Relaxed structures: P63/mmc Ti(0001) on F-43m AlSb(111)B

9 cells of Ti(0001) on 4 of AlSb(111)B, with [2-1-10] along [10-1]; the film is strained by −0.8% and −0.8% in the plane and +0.6% along its normal. The learned potential PET-MAD placed the film on the substrate, for up to three pairs of terminations. DFT then relaxed up to 6 Å on each side of the interface, with the rest of the substrate held and the rest of the film rigid, and the same atoms of each slab alone.

The interface (Al28Sb28Ti45), relaxed in r2SCAN+rVV10:
101
Lattice="8.7189 0 0 4.3594 7.5508 0 0 0 48" pbc="T T F"
Sb 10.894 6.284 6.616
Al 10.907 4.047 8.318
Al 8.963 7.416 8.315
Al 12.833 7.406 8.303
Sb 2.177 1.253 8.838
Al 6.552 3.776 9.243
Sb 6.549 1.225 9.538
Sb 4.342 5.051 9.539
Sb 8.759 5.056 9.538
Al 2.178 1.259 11.803
Al 6.54 1.268 12.175
Al 4.369 5.029 12.175
Al 8.71 5.028 12.175
Sb 4.359 2.517 12.955
Sb 8.719 2.517 12.955
Sb 6.539 6.292 12.955
Sb 10.899 6.292 12.955
Al 4.359 2.517 15.624
Al 8.719 2.517 15.624
Al 6.539 6.292 15.624
Al 10.899 6.292 15.624
Sb 0 0 16.514
Sb 4.359 0 16.514
Sb 2.18 3.775 16.514
Sb 6.539 3.775 16.514
Al 0 0 19.184
Al 4.359 0 19.184
Al 2.18 3.775 19.184
Al 6.539 3.775 19.184
Sb 2.18 1.258 20.073
Sb 6.539 1.258 20.073
Sb 4.359 5.034 20.073
Sb 8.719 5.034 20.073
Al 2.18 1.258 22.743
Al 6.539 1.258 22.743
Al 4.359 5.034 22.743
Al 8.719 5.034 22.743
Sb 4.359 2.517 23.633
Sb 8.719 2.517 23.633
Sb 6.539 6.292 23.633
Sb 10.899 6.292 23.633
Al 4.398 2.541 26.28
Al 8.662 2.543 26.28
Al 6.535 6.231 26.28
Al 10.891 6.289 26.376
Sb 0.053 0.03 27.126
Sb 4.296 0.028 27.124
Sb 2.17 3.707 27.124
Sb 6.529 3.77 27.369
Al 0.721 0.414 29.706
Al 3.63 0.432 29.701
Al 2.19 2.928 29.701
Sb 6.534 0.953 30.132
Sb 4.092 5.18 30.133
Sb 8.97 5.18 30.133
Al 6.531 3.77 30.2
Ti 3.758 2.169 31.917
Ti 9.323 2.165 31.93
Ti 6.538 6.989 31.928
Ti 10.9 4.564 32.209
Ti 9.403 7.157 32.209
Ti 12.403 7.16 32.23
Ti 6.543 2.221 32.547
Ti 7.88 4.548 32.538
Ti 5.197 4.554 32.548
Ti 2.172 1.252 34.219
Ti 10.888 6.285 34.443
Ti 4.999 1.258 34.51
Ti 8.058 1.259 34.522
Ti 3.589 3.699 34.509
Ti 9.47 3.706 34.512
Ti 5.12 6.348 34.522
Ti 7.946 6.346 34.512
Ti 6.531 3.769 34.766
Ti 3.623 2.09 36.847
Ti 6.529 2.09 36.847
Ti 9.435 2.09 36.847
Ti 5.076 4.607 36.847
Ti 7.982 4.607 36.847
Ti 10.888 4.607 36.847
Ti 6.529 7.124 36.847
Ti 9.435 7.124 36.847
Ti 12.341 7.124 36.847
Ti 2.169 1.251 39.222
Ti 5.075 1.251 39.222
Ti 7.981 1.251 39.222
Ti 3.622 3.768 39.222
Ti 6.528 3.768 39.222
Ti 9.435 3.768 39.222
Ti 5.075 6.285 39.222
Ti 7.982 6.285 39.222
Ti 10.888 6.285 39.222
Ti 3.612 2.088 41.402
Ti 6.519 2.088 41.402
Ti 9.425 2.088 41.402
Ti 5.066 4.605 41.402
Ti 7.972 4.605 41.402
Ti 10.878 4.605 41.402
Ti 6.519 7.122 41.402
Ti 9.425 7.122 41.402
Ti 12.331 7.122 41.402

The strained slab of P63/mmc Ti(0001) alone (Ti45), relaxed in r2SCAN+rVV10:
45
Lattice="8.7189 0 0 4.3594 7.5508 0 0 0 22.4" pbc="T T F"
Ti 3.6 2.071 6.663
Ti 6.507 2.073 6.661
Ti 9.414 2.071 6.662
Ti 5.056 4.588 6.661
Ti 7.958 4.587 6.662
Ti 10.867 4.59 6.661
Ti 6.507 7.106 6.661
Ti 9.414 7.105 6.661
Ti 12.319 7.105 6.662
Ti 2.159 1.24 8.83
Ti 5.067 1.24 8.826
Ti 7.973 1.241 8.826
Ti 3.613 3.758 8.826
Ti 6.519 3.757 8.831
Ti 9.426 3.757 8.826
Ti 5.067 6.274 8.827
Ti 7.973 6.275 8.826
Ti 10.879 6.274 8.83
Ti 3.63 2.084 11.199
Ti 6.537 2.084 11.199
Ti 9.443 2.084 11.199
Ti 5.083 4.601 11.199
Ti 7.99 4.601 11.199
Ti 10.896 4.601 11.199
Ti 6.537 7.118 11.199
Ti 9.443 7.118 11.199
Ti 12.349 7.118 11.199
Ti 2.176 1.246 13.574
Ti 5.083 1.246 13.574
Ti 7.989 1.246 13.574
Ti 3.63 3.762 13.574
Ti 6.536 3.762 13.574
Ti 9.442 3.762 13.574
Ti 5.083 6.279 13.574
Ti 7.989 6.279 13.574
Ti 10.895 6.279 13.574
Ti 3.62 2.083 15.754
Ti 6.526 2.083 15.754
Ti 9.433 2.083 15.754
Ti 5.073 4.599 15.754
Ti 7.979 4.599 15.754
Ti 10.886 4.599 15.754
Ti 6.526 7.116 15.754
Ti 9.433 7.116 15.754
Ti 12.339 7.116 15.754
